Relaxed structures: C2/m As2Te3(100) on R-3m Ba3V2O8(0001)

3 cells of As2Te3(100) on 4 of Ba3V2O8(0001), with [001] along [10-10]; the film is strained by −0.6% and −4.7% in the plane and +2.0% along its normal. The learned potential PET-MAD placed the film on the substrate, for up to three pairs of terminations. DFT then relaxed up to 6 Å on each side of the interface, with the rest of the substrate held and the rest of the film rigid, and the same atoms of each slab alone.

The interface (48 As, 36 Ba, 96 O, 72 Te and 24 V atoms), relaxed in r2SCAN+rVV10:
276
Lattice="0 9.9606 0 -11.5015 0 0 0 0 64" pbc="T T F"
Ba -8.62 4.979 6.628
Ba -2.87 4.979 6.628
Ba -11.496 9.959 6.628
Ba -5.745 9.959 6.628
O -8.648 0.064 7.077
O -2.897 0.064 7.077
O -7.234 2.442 7.087
O -1.483 2.442 7.087
O -9.999 2.477 7.09
O -4.248 2.477 7.09
O -5.773 5.044 7.077
O -0.022 5.044 7.077
O -10.109 7.423 7.087
O -4.359 7.423 7.087
O -7.123 7.457 7.09
O -1.373 7.457 7.09
V -8.626 1.658 7.678
V -2.875 1.658 7.678
V -5.75 6.638 7.678
V 0.001 6.638 7.678
O -8.627 4.974 9.094
O -2.876 4.974 9.094
O -5.752 9.954 9.094
O -0.001 9.954 9.094
Ba -11.5 3.327 9.168
Ba -5.75 3.327 9.168
Ba -8.625 8.307 9.168
Ba -2.874 8.307 9.168
O -8.625 1.642 9.39
O -2.874 1.642 9.39
O -11.5 6.622 9.39
O -5.749 6.622 9.39
V -5.751 0 10.805
V 0 0 10.805
V -8.626 4.98 10.805
V -2.875 4.98 10.805
O -5.751 1.615 11.371
O 0 1.615 11.371
O -10.025 4.173 11.371
O -7.227 4.173 11.371
O -4.274 4.173 11.371
O -1.476 4.173 11.371
O -8.626 6.596 11.371
O -2.875 6.596 11.371
O -10.102 9.153 11.371
O -7.15 9.153 11.371
O -4.352 9.153 11.371
O -1.399 9.153 11.371
Ba -8.626 1.66 11.946
Ba -2.875 1.66 11.946
Ba -5.751 6.64 11.946
Ba 0 6.64 11.946
Ba -5.751 3.32 13.577
Ba 0 3.32 13.577
Ba -8.626 8.3 13.577
Ba -2.875 8.3 13.577
O -10.102 0.808 14.152
O -7.15 0.808 14.152
O -4.352 0.808 14.152
O -1.399 0.808 14.152
O -8.626 3.365 14.152
O -2.875 3.365 14.152
O -10.025 5.788 14.152
O -7.227 5.788 14.152
O -4.274 5.788 14.152
O -1.476 5.788 14.152
O -5.751 8.345 14.152
O 0 8.345 14.152
V -5.751 0 14.735
V 0 0 14.735
V -8.626 4.98 14.735
V -2.875 4.98 14.735
O -5.751 3.32 16.18
O 0 3.32 16.18
O -8.626 8.3 16.18
O -2.875 8.3 16.18
Ba -8.626 1.66 16.309
Ba -2.875 1.66 16.309
Ba -5.751 6.64 16.309
Ba 0 6.64 16.309
O -5.751 0 16.439
O 0 0 16.439
O -8.626 4.98 16.439
O -2.875 4.98 16.439
V -5.751 3.32 17.884
V 0 3.32 17.884
V -8.626 8.3 17.884
V -2.875 8.3 17.884
O -10.102 2.512 18.467
O -7.15 2.512 18.467
O -4.352 2.512 18.467
O -1.399 2.512 18.467
O -5.751 4.936 18.467
O 0 4.936 18.467
O -10.025 7.493 18.467
O -7.227 7.493 18.467
O -4.274 7.493 18.467
O -1.476 7.493 18.467
O -8.626 9.916 18.467
O -2.875 9.916 18.467
Ba -5.751 0 19.041
Ba 0 0 19.041
Ba -8.626 4.98 19.041
Ba -2.875 4.98 19.041
Ba -8.626 1.66 20.673
Ba -2.875 1.66 20.673
Ba -5.751 6.64 20.673
Ba 0 6.64 20.673
O -5.751 1.705 21.247
O 0 1.705 21.247
O -10.102 4.128 21.247
O -7.15 4.128 21.247
O -4.352 4.128 21.247
O -1.399 4.128 21.247
O -8.626 6.685 21.247
O -2.875 6.685 21.247
O -10.025 9.108 21.247
O -7.227 9.108 21.247
O -4.274 9.108 21.247
O -1.476 9.108 21.247
V -5.749 3.321 21.819
V 0.001 3.322 21.815
V -8.627 8.299 21.822
V -2.878 8.301 21.824
O -0.049 6.742 23.245
O -5.716 6.779 23.236
O -2.896 1.594 23.252
O -8.455 1.801 23.256
Ba -8.57 4.888 23.435
Ba -2.832 4.976 23.41
Ba -0.092 9.892 23.446
O -5.738 3.381 23.526
O -0.016 3.374 23.518
O -8.623 8.31 23.529
O -2.848 8.301 23.534
Ba -5.799 9.954 23.455
V -11.477 6.645 24.946
V -5.702 6.691 24.936
V -2.927 1.636 24.957
V -8.636 1.662 24.952
O -10.195 1.115 25.364
O -2.752 3.246 25.51
O -10.123 5.747 25.474
O -4.345 5.814 25.5
O -7.107 5.904 25.512
O -7.481 0.564 25.578
O -1.648 0.688 25.585
O -4.418 1.058 25.555
O -1.38 5.885 25.551
O -11.379 8.211 25.614
O -5.623 8.248 25.61
O -8.417 3.2 25.66
Ba -0.039 3.394 26.01
Ba -5.67 3.487 26.029
Ba -8.609 8.134 26.033
Ba -2.838 8.152 26.054
Te -6.532 0.781 28.392
Te -10.47 0.761 28.456
Te -2.768 0.955 28.516
As -8.494 2.192 29.555
As -4.721 2.253 29.767
As -0.814 2.268 29.775
Te -4.662 7.485 29.814
Te -0.845 7.486 29.816
Te -8.507 7.49 29.857
As -6.587 9.197 30.933
As -2.755 9.195 30.94
As -10.423 9.197 30.95
Te -2.75 4.435 31.289
Te -10.404 4.455 31.299
Te -6.607 4.462 31.301
Te -8.5 1.097 31.961
Te -4.68 1.072 32.108
Te -0.832 1.068 32.106
As -4.672 6.324 32.313
As -0.834 6.325 32.315
As -8.508 6.322 32.377
Te -6.585 8.028 33.431
Te -2.753 8.013 33.44
Te -10.424 8.02 33.46
As -10.427 3.301 33.657
As -6.578 3.299 33.652
As -2.753 3.294 33.663
Te -8.503 4.786 34.84
Te -4.669 4.786 34.84
Te -0.835 4.786 34.84
Te -8.508 0.414 35.869
Te -4.674 0.414 35.869
Te -0.84 0.414 35.869
As -10.423 1.876 37.097
As -6.589 1.876 37.097
As -2.755 1.876 37.097
Te -10.426 7.036 37.288
Te -6.592 7.036 37.288
Te -2.758 7.036 37.288
As -8.507 8.745 38.39
As -4.673 8.745 38.39
As -0.84 8.745 38.39
Te -8.505 3.959 38.705
Te -4.671 3.959 38.705
Te -0.838 3.959 38.705
Te -10.425 0.655 39.454
Te -6.591 0.655 39.454
Te -2.757 0.655 39.454
As -10.421 5.829 39.774
As -6.587 5.829 39.774
As -2.753 5.829 39.774
Te -8.504 7.539 40.876
Te -4.67 7.539 40.876
Te -0.837 7.539 40.876
As -8.504 2.738 41.063
As -4.67 2.738 41.063
As -0.837 2.738 41.063
Te -10.419 4.198 42.291
Te -6.586 4.198 42.291
Te -2.752 4.198 42.291
Te -10.424 9.787 43.321
Te -6.59 9.787 43.321
Te -2.757 9.787 43.321
As -8.506 1.288 44.548
As -4.672 1.288 44.548
As -0.838 1.288 44.548
Te -8.509 6.448 44.739
Te -4.675 6.448 44.739
Te -0.841 6.448 44.739
As -10.424 8.157 45.841
As -6.59 8.157 45.841
As -2.757 8.157 45.841
Te -10.422 3.371 46.156
Te -6.588 3.371 46.156
Te -2.755 3.371 46.156
Te -8.508 0.067 46.905
Te -4.674 0.067 46.905
Te -0.84 0.067 46.905
As -8.504 5.24 47.225
As -4.67 5.24 47.225
As -0.836 5.24 47.225
Te -10.421 6.95 48.327
Te -6.587 6.95 48.327
Te -2.753 6.95 48.327
As -10.421 2.149 48.514
As -6.587 2.149 48.514
As -2.754 2.149 48.514
Te -8.503 3.609 49.742
Te -4.669 3.609 49.742
Te -0.835 3.609 49.742
Te -8.508 9.198 50.772
Te -4.674 9.198 50.772
Te -0.84 9.198 50.772
As -10.423 0.7 51.999
As -6.589 0.7 51.999
As -2.755 0.7 51.999
Te -10.429 5.856 52.244
Te -6.595 5.856 52.244
Te -2.761 5.856 52.244
As -8.513 7.593 53.337
As -4.679 7.593 53.337
As -0.845 7.593 53.337
Te -8.511 2.85 53.738
Te -4.677 2.85 53.738
Te -0.843 2.85 53.738
Te -10.43 9.477 54.347
Te -6.596 9.477 54.347
Te -2.763 9.477 54.347
As -10.43 4.758 54.749
As -6.596 4.758 54.749
As -2.762 4.758 54.749
Te -8.513 6.502 55.849
Te -4.679 6.502 55.849
Te -0.845 6.502 55.849
As -8.511 1.725 56.118
As -4.678 1.725 56.118
As -0.844 1.725 56.118
Te -10.428 3.171 57.325
Te -6.594 3.171 57.325
Te -2.76 3.171 57.325

The strained slab of C2/m As2Te3(100) alone (48 As and 72 Te atoms), relaxed in r2SCAN+rVV10:
120
Lattice="0 9.9606 0 -11.5015 0 0 0 0 43.2" pbc="T T F"
Te -10.423 0.785 7.159
Te -6.588 0.785 7.16
Te -2.755 0.784 7.159
As -8.506 2.224 8.351
As -4.671 2.224 8.351
As -0.838 2.224 8.351
Te -8.504 7.438 8.596
Te -4.669 7.438 8.596
Te -0.836 7.438 8.595
As -10.422 9.155 9.691
As -6.587 9.155 9.692
As -2.754 9.155 9.691
Te -10.42 4.432 10.075
Te -6.586 4.432 10.075
Te -2.752 4.431 10.075
Te -8.504 1.086 10.723
Te -4.67 1.087 10.723
Te -0.836 1.087 10.724
As -8.503 6.313 11.087
As -4.669 6.313 11.086
As -0.835 6.314 11.086
Te -10.42 8.035 12.184
Te -6.586 8.035 12.185
Te -2.753 8.034 12.184
As -10.419 3.285 12.442
As -6.585 3.285 12.442
As -2.751 3.284 12.442
Te -8.501 4.754 13.636
Te -4.668 4.754 13.636
Te -0.834 4.754 13.636
Te -8.506 0.383 14.665
Te -4.672 0.383 14.665
Te -0.839 0.383 14.665
As -10.421 1.845 15.893
As -6.587 1.845 15.893
As -2.754 1.845 15.893
Te -10.425 7.005 16.084
Te -6.591 7.005 16.084
Te -2.757 7.005 16.084
As -8.506 8.714 17.186
As -4.672 8.714 17.186
As -0.838 8.714 17.186
Te -8.504 3.928 17.501
Te -4.67 3.928 17.501
Te -0.836 3.928 17.501
Te -10.424 0.624 18.25
Te -6.59 0.624 18.25
Te -2.756 0.624 18.25
As -10.419 5.797 18.57
As -6.586 5.797 18.57
As -2.752 5.797 18.57
Te -8.503 7.507 19.672
Te -4.669 7.507 19.672
Te -0.835 7.507 19.672
As -8.503 2.706 19.858
As -4.669 2.706 19.858
As -0.835 2.706 19.858
Te -10.418 4.166 21.087
Te -6.585 4.166 21.087
Te -2.751 4.166 21.087
Te -10.423 9.755 22.116
Te -6.589 9.755 22.116
Te -2.756 9.755 22.116
As -8.505 1.257 23.344
As -4.671 1.257 23.344
As -0.837 1.257 23.344
Te -8.508 6.417 23.535
Te -4.674 6.417 23.535
Te -0.84 6.417 23.535
As -10.423 8.125 24.637
As -6.589 8.125 24.637
As -2.755 8.125 24.637
Te -10.421 3.339 24.952
Te -6.587 3.339 24.952
Te -2.753 3.339 24.952
Te -8.507 0.035 25.701
Te -4.673 0.035 25.701
Te -0.839 0.035 25.701
As -8.502 5.209 26.021
As -4.669 5.209 26.021
As -0.835 5.209 26.021
Te -10.42 6.919 27.123
Te -6.586 6.919 27.123
Te -2.752 6.919 27.123
As -10.42 2.118 27.31
As -6.586 2.118 27.31
As -2.752 2.118 27.31
Te -8.501 3.578 28.538
Te -4.668 3.578 28.538
Te -0.834 3.578 28.538
Te -8.506 9.167 29.567
Te -4.672 9.167 29.567
Te -0.839 9.167 29.567
As -10.421 0.668 30.795
As -6.587 0.668 30.795
As -2.754 0.668 30.795
Te -10.428 5.825 31.04
Te -6.594 5.825 31.04
Te -2.76 5.825 31.04
As -8.512 7.561 32.133
As -4.678 7.561 32.133
As -0.844 7.561 32.133
Te -8.509 2.818 32.533
Te -4.676 2.818 32.533
Te -0.842 2.818 32.533
Te -10.429 9.446 33.143
Te -6.595 9.446 33.143
Te -2.761 9.446 33.143
As -10.428 4.727 33.544
As -6.595 4.727 33.544
As -2.761 4.727 33.544
Te -8.511 6.471 34.645
Te -4.678 6.471 34.645
Te -0.844 6.471 34.645
As -8.51 1.694 34.914
As -4.676 1.694 34.914
As -0.842 1.694 34.914
Te -10.427 3.14 36.121
Te -6.593 3.14 36.121
Te -2.759 3.14 36.121
